Relaxed structures from a DFT study of CH3CH2CHC adsorbed on Ir(211)

They can include metastable forms and reference structures, such as a clean host or a free molecule. Learned potentials proposed many of the starting structures, and made any amorphous part.

A slab (C4H6Ir72), relaxed in rev-vdW-DF2 with the first 36 atoms held:
82
Lattice="10.5678 0 0 -2.1136 10.3543 0 0 0 27.5" pbc="T T F"
Ir 9.511 0.863 6
Ir 7.397 2.589 6
Ir 5.284 4.314 6
Ir 3.17 6.04 6
Ir 1.057 7.766 6
Ir -1.057 9.492 6
Ir 3.523 0 6.788
Ir 1.409 1.726 6.788
Ir -0.705 3.451 6.788
Ir 7.75 5.177 6.788
Ir 5.636 6.903 6.788
Ir 3.523 8.629 6.788
Ir 5.988 0.863 7.575
Ir 3.875 2.589 7.575
Ir 1.761 4.314 7.575
Ir -0.352 6.04 7.575
Ir 8.102 7.766 7.575
Ir 5.988 9.492 7.575
Ir 0 0 8.363
Ir 8.454 1.726 8.363
Ir 6.341 3.451 8.363
Ir 4.227 5.177 8.363
Ir 2.114 6.903 8.363
Ir 0 8.629 8.363
Ir 2.466 0.863 9.151
Ir 0.352 2.589 9.151
Ir 8.806 4.314 9.151
Ir 6.693 6.04 9.151
Ir 4.579 7.766 9.151
Ir 2.466 9.492 9.151
Ir 7.045 0 9.938
Ir 4.932 1.726 9.938
Ir 2.818 3.451 9.938
Ir 0.705 5.177 9.938
Ir -1.409 6.903 9.938
Ir 7.045 8.629 9.938
Ir 9.495 0.842 10.721
Ir 7.386 2.572 10.72
Ir 5.27 4.295 10.72
Ir 3.156 6.025 10.714
Ir 1.046 7.751 10.719
Ir -1.072 9.473 10.718
Ir 5.619 6.877 11.449
Ir 1.387 1.701 11.451
Ir 9.845 3.435 11.469
Ir 7.741 5.154 11.473
Ir 3.503 8.607 11.455
Ir 1.388 10.328 11.458
Ir 1.752 4.315 12.244
Ir -0.338 6.047 12.249
Ir 5.99 0.869 12.254
Ir 3.884 2.595 12.257
Ir 8.111 7.763 12.268
Ir 5.997 9.495 12.262
Ir 4.221 5.176 13.138
Ir 2.107 6.901 13.139
Ir -2.11 10.349 13.139
Ir 8.459 1.729 13.162
Ir 6.347 3.457 13.156
Ir -0.004 8.621 13.151
Ir 2.463 0.854 13.781
Ir 0.364 2.532 13.765
Ir 6.639 6.049 13.766
Ir 4.559 7.755 13.776
Ir 2.457 9.48 13.78
Ir 8.755 4.25 13.863
Ir 4.876 1.651 14.501
Ir 2.766 3.378 14.5
Ir 6.958 8.58 14.506
Ir 4.871 10.284 14.501
Ir 0.754 5.096 14.573
Ir 9.078 6.934 14.56
C -1.013 5.154 15.49
C 9.052 5.932 16.567
H 0.737 7.78 16.558
H 1.295 6.093 16.706
H 8.014 5.741 16.867
C 0.764 6.917 17.24
C -0.635 6.487 17.663
H 1.383 7.176 18.111
H -1.162 7.338 18.127
H -0.568 5.709 18.448

A slab (C4H6Ir72), relaxed in rev-vdW-DF2 with the first 36 atoms held:
82
Lattice="10.5678 0 0 -2.1136 10.3543 0 0 0 27.5" pbc="T T F"
Ir 9.511 0.863 6
Ir 7.397 2.589 6
Ir 5.284 4.314 6
Ir 3.17 6.04 6
Ir 1.057 7.766 6
Ir -1.057 9.492 6
Ir 3.523 0 6.788
Ir 1.409 1.726 6.788
Ir -0.705 3.451 6.788
Ir 7.75 5.177 6.788
Ir 5.636 6.903 6.788
Ir 3.523 8.629 6.788
Ir 5.988 0.863 7.575
Ir 3.875 2.589 7.575
Ir 1.761 4.314 7.575
Ir -0.352 6.04 7.575
Ir 8.102 7.766 7.575
Ir 5.988 9.492 7.575
Ir 0 0 8.363
Ir 8.454 1.726 8.363
Ir 6.341 3.451 8.363
Ir 4.227 5.177 8.363
Ir 2.114 6.903 8.363
Ir 0 8.629 8.363
Ir 2.466 0.863 9.151
Ir 0.352 2.589 9.151
Ir 8.806 4.314 9.151
Ir 6.693 6.04 9.151
Ir 4.579 7.766 9.151
Ir 2.466 9.492 9.151
Ir 7.045 0 9.938
Ir 4.932 1.726 9.938
Ir 2.818 3.451 9.938
Ir 0.705 5.177 9.938
Ir -1.409 6.903 9.938
Ir 7.045 8.629 9.938
Ir 9.501 0.846 10.716
Ir 7.382 2.571 10.721
Ir 5.269 4.3 10.72
Ir 3.154 6.02 10.722
Ir 1.041 7.747 10.719
Ir -1.068 9.478 10.72
Ir 9.842 3.43 11.45
Ir 1.393 1.701 11.454
Ir 7.727 5.165 11.473
Ir 5.624 6.882 11.469
Ir 3.503 8.601 11.451
Ir 1.388 10.33 11.457
Ir 8.104 7.782 12.247
Ir 5.99 9.486 12.238
Ir 5.994 0.87 12.256
Ir 3.88 2.591 12.255
Ir 1.761 4.324 12.268
Ir -0.357 6.047 12.268
Ir 8.455 1.718 13.139
Ir 2.108 6.906 13.139
Ir -0.004 8.626 13.147
Ir 6.345 3.456 13.155
Ir 4.232 5.182 13.161
Ir 8.448 10.342 13.152
Ir 2.457 0.849 13.779
Ir 0.346 2.562 13.775
Ir 8.824 4.265 13.762
Ir 4.524 7.766 13.765
Ir 2.462 9.486 13.781
Ir 6.644 5.974 13.866
Ir 4.872 1.655 14.5
Ir 2.764 3.373 14.502
Ir 0.675 5.079 14.512
Ir 4.881 10.284 14.499
Ir -1.357 6.844 14.555
Ir 6.958 8.626 14.564
C 7.381 6.921 15.509
H 7.974 4.423 16.447
C 8.263 6.548 16.558
H -0.12 4.785 16.822
C 8.334 5.173 17.175
H 8.584 7.363 17.223
C -0.838 4.815 17.673
H 7.625 5.149 18.025
H 9.744 3.822 18.144
H -0.457 5.555 18.392

A slab (C4H6Ir72), relaxed in rev-vdW-DF2 with the first 36 atoms held:
82
Lattice="10.5678 0 0 -2.1136 10.3543 0 0 0 27.5" pbc="T T F"
Ir 9.511 0.863 6
Ir 7.397 2.589 6
Ir 5.284 4.314 6
Ir 3.17 6.04 6
Ir 1.057 7.766 6
Ir -1.057 9.492 6
Ir 3.523 0 6.788
Ir 1.409 1.726 6.788
Ir -0.705 3.451 6.788
Ir 7.75 5.177 6.788
Ir 5.636 6.903 6.788
Ir 3.523 8.629 6.788
Ir 5.988 0.863 7.575
Ir 3.875 2.589 7.575
Ir 1.761 4.314 7.575
Ir -0.352 6.04 7.575
Ir 8.102 7.766 7.575
Ir 5.988 9.492 7.575
Ir 0 0 8.363
Ir 8.454 1.726 8.363
Ir 6.341 3.451 8.363
Ir 4.227 5.177 8.363
Ir 2.114 6.903 8.363
Ir 0 8.629 8.363
Ir 2.466 0.863 9.151
Ir 0.352 2.589 9.151
Ir 8.806 4.314 9.151
Ir 6.693 6.04 9.151
Ir 4.579 7.766 9.151
Ir 2.466 9.492 9.151
Ir 7.045 0 9.938
Ir 4.932 1.726 9.938
Ir 2.818 3.451 9.938
Ir 0.705 5.177 9.938
Ir -1.409 6.903 9.938
Ir 7.045 8.629 9.938
Ir 9.5 0.846 10.719
Ir 7.384 2.57 10.721
Ir 5.269 4.301 10.716
Ir 3.159 6.026 10.72
Ir 1.041 7.746 10.719
Ir -1.073 9.47 10.721
Ir 1.393 1.709 11.467
Ir 9.855 3.428 11.473
Ir 7.733 5.151 11.451
Ir 5.615 6.882 11.454
Ir 3.502 8.602 11.458
Ir 1.386 10.329 11.451
Ir 3.869 2.589 12.239
Ir 1.776 4.321 12.249
Ir 5.995 0.869 12.256
Ir -0.341 6.036 12.27
Ir 8.109 7.768 12.262
Ir 5.989 9.498 12.255
Ir 6.332 3.45 13.138
Ir 2.111 6.897 13.149
Ir 0.004 8.621 13.139
Ir 0.004 0.003 13.16
Ir 8.457 1.73 13.154
Ir 4.217 5.17 13.152
Ir 2.477 0.807 13.765
Ir 8.755 4.325 13.768
Ir 6.669 6.03 13.775
Ir 4.568 7.755 13.779
Ir 2.462 9.485 13.782
Ir 0.298 2.521 13.853
Ir 4.873 1.661 14.499
Ir 9.068 6.859 14.506
Ir 6.983 8.559 14.501
Ir 4.874 10.282 14.5
Ir 2.836 3.366 14.563
Ir 0.626 5.212 14.568
C 1.08 3.42 15.496
H 9.007 3.587 16.307
C 0.494 4.165 16.55
C 9.706 3.833 17.128
H 1.195 4.637 17.254
H 10.137 1.745 17.569
H 9.302 4.725 17.635
C 9.789 2.647 18.096
H 8.8 2.433 18.526
H -0.082 2.851 18.922

A slab (C4H6Ir72), relaxed in rev-vdW-DF2 with the first 36 atoms held:
82
Lattice="10.5678 0 0 -2.1136 10.3543 0 0 0 27.5" pbc="T T F"
Ir 9.511 0.863 6
Ir 7.397 2.589 6
Ir 5.284 4.314 6
Ir 3.17 6.04 6
Ir 1.057 7.766 6
Ir -1.057 9.492 6
Ir 3.523 0 6.788
Ir 1.409 1.726 6.788
Ir -0.705 3.451 6.788
Ir 7.75 5.177 6.788
Ir 5.636 6.903 6.788
Ir 3.523 8.629 6.788
Ir 5.988 0.863 7.575
Ir 3.875 2.589 7.575
Ir 1.761 4.314 7.575
Ir -0.352 6.04 7.575
Ir 8.102 7.766 7.575
Ir 5.988 9.492 7.575
Ir 0 0 8.363
Ir 8.454 1.726 8.363
Ir 6.341 3.451 8.363
Ir 4.227 5.177 8.363
Ir 2.114 6.903 8.363
Ir 0 8.629 8.363
Ir 2.466 0.863 9.151
Ir 0.352 2.589 9.151
Ir 8.806 4.314 9.151
Ir 6.693 6.04 9.151
Ir 4.579 7.766 9.151
Ir 2.466 9.492 9.151
Ir 7.045 0 9.938
Ir 4.932 1.726 9.938
Ir 2.818 3.451 9.938
Ir 0.705 5.177 9.938
Ir -1.409 6.903 9.938
Ir 7.045 8.629 9.938
Ir 9.495 0.843 10.721
Ir 7.377 2.572 10.713
Ir 5.267 4.295 10.716
Ir 3.155 6.021 10.719
Ir 1.04 7.746 10.719
Ir -1.071 9.471 10.717
Ir 1.389 1.702 11.459
Ir 9.837 3.426 11.462
Ir 7.727 5.158 11.456
Ir 5.616 6.884 11.462
Ir 3.504 8.607 11.46
Ir 1.39 10.33 11.456
Ir 6.005 0.861 12.276
Ir 3.887 2.592 12.262
Ir 1.764 4.326 12.256
Ir -0.354 6.057 12.263
Ir 8.094 7.78 12.266
Ir 5.995 9.497 12.264
Ir 0.004 0.002 13.125
Ir 8.451 1.733 13.12
Ir 6.343 3.45 13.134
Ir 0.004 8.634 13.145
Ir 4.23 5.182 13.153
Ir 2.114 6.909 13.154
Ir 2.447 0.858 13.776
Ir 0.346 2.588 13.78
Ir 8.798 4.312 13.783
Ir 6.682 6.014 13.768
Ir 4.548 7.736 13.772
Ir 2.449 9.482 13.775
Ir 4.851 1.668 14.504
Ir 2.76 3.382 14.501
Ir 0.642 5.114 14.502
Ir 9.089 6.838 14.503
Ir 6.947 0.009 14.597
Ir 7.047 8.562 14.596
C 6.23 9.566 15.916
H 6.759 2.786 16.411
H 9.052 1.726 16.474
C 7.641 0.12 16.709
C 8.268 1.42 17.184
C 7.244 2.537 17.371
H 4.751 10.063 17.371
H 7.73 3.449 17.746
H 8.77 1.207 18.146
H 6.458 2.246 18.085

A slab (C4H6Ir72), relaxed in rev-vdW-DF2 with the first 36 atoms held:
82
Lattice="10.5678 0 0 -2.1136 10.3543 0 0 0 27.5" pbc="T T F"
Ir 9.511 0.863 6
Ir 7.397 2.589 6
Ir 5.284 4.314 6
Ir 3.17 6.04 6
Ir 1.057 7.766 6
Ir -1.057 9.492 6
Ir 3.523 0 6.788
Ir 1.409 1.726 6.788
Ir -0.705 3.451 6.788
Ir 7.75 5.177 6.788
Ir 5.636 6.903 6.788
Ir 3.523 8.629 6.788
Ir 5.988 0.863 7.575
Ir 3.875 2.589 7.575
Ir 1.761 4.314 7.575
Ir -0.352 6.04 7.575
Ir 8.102 7.766 7.575
Ir 5.988 9.492 7.575
Ir 0 0 8.363
Ir 8.454 1.726 8.363
Ir 6.341 3.451 8.363
Ir 4.227 5.177 8.363
Ir 2.114 6.903 8.363
Ir 0 8.629 8.363
Ir 2.466 0.863 9.151
Ir 0.352 2.589 9.151
Ir 8.806 4.314 9.151
Ir 6.693 6.04 9.151
Ir 4.579 7.766 9.151
Ir 2.466 9.492 9.151
Ir 7.045 0 9.938
Ir 4.932 1.726 9.938
Ir 2.818 3.451 9.938
Ir 0.705 5.177 9.938
Ir -1.409 6.903 9.938
Ir 7.045 8.629 9.938
Ir 9.499 0.846 10.72
Ir 7.383 2.57 10.721
Ir 5.269 4.301 10.716
Ir 3.159 6.025 10.721
Ir 1.041 7.747 10.719
Ir -1.073 9.471 10.722
Ir 7.732 5.152 11.449
Ir 1.391 1.709 11.469
Ir 9.855 3.426 11.475
Ir 5.615 6.881 11.455
Ir 3.502 8.602 11.458
Ir 1.387 10.33 11.451
Ir 3.87 2.587 12.237
Ir 1.775 4.319 12.248
Ir 5.996 0.87 12.257
Ir -0.345 6.037 12.267
Ir 8.11 7.769 12.263
Ir 5.989 9.498 12.256
Ir 6.333 3.45 13.138
Ir 0.003 8.622 13.141
Ir 0.003 0.006 13.16
Ir 8.459 1.732 13.155
Ir 4.217 5.17 13.153
Ir 2.11 6.897 13.15
Ir 2.476 0.807 13.765
Ir 8.753 4.324 13.767
Ir 6.67 6.028 13.776
Ir 4.568 7.754 13.78
Ir 2.461 9.485 13.782
Ir 0.301 2.53 13.869
Ir 4.873 1.661 14.5
Ir 9.07 6.855 14.505
Ir 6.983 8.558 14.501
Ir 4.874 10.28 14.501
Ir 2.844 3.366 14.562
Ir 0.626 5.206 14.555
C 1.098 3.436 15.512
C 0.564 4.213 16.57
H -0.478 4.029 16.86
H 0.955 6.929 17.232
H 2.469 4.916 17.257
C 1.434 4.844 17.63
C 0.923 6.217 18.071
H -0.118 6.159 18.423
H 1.455 4.158 18.498
H 1.538 6.618 18.888
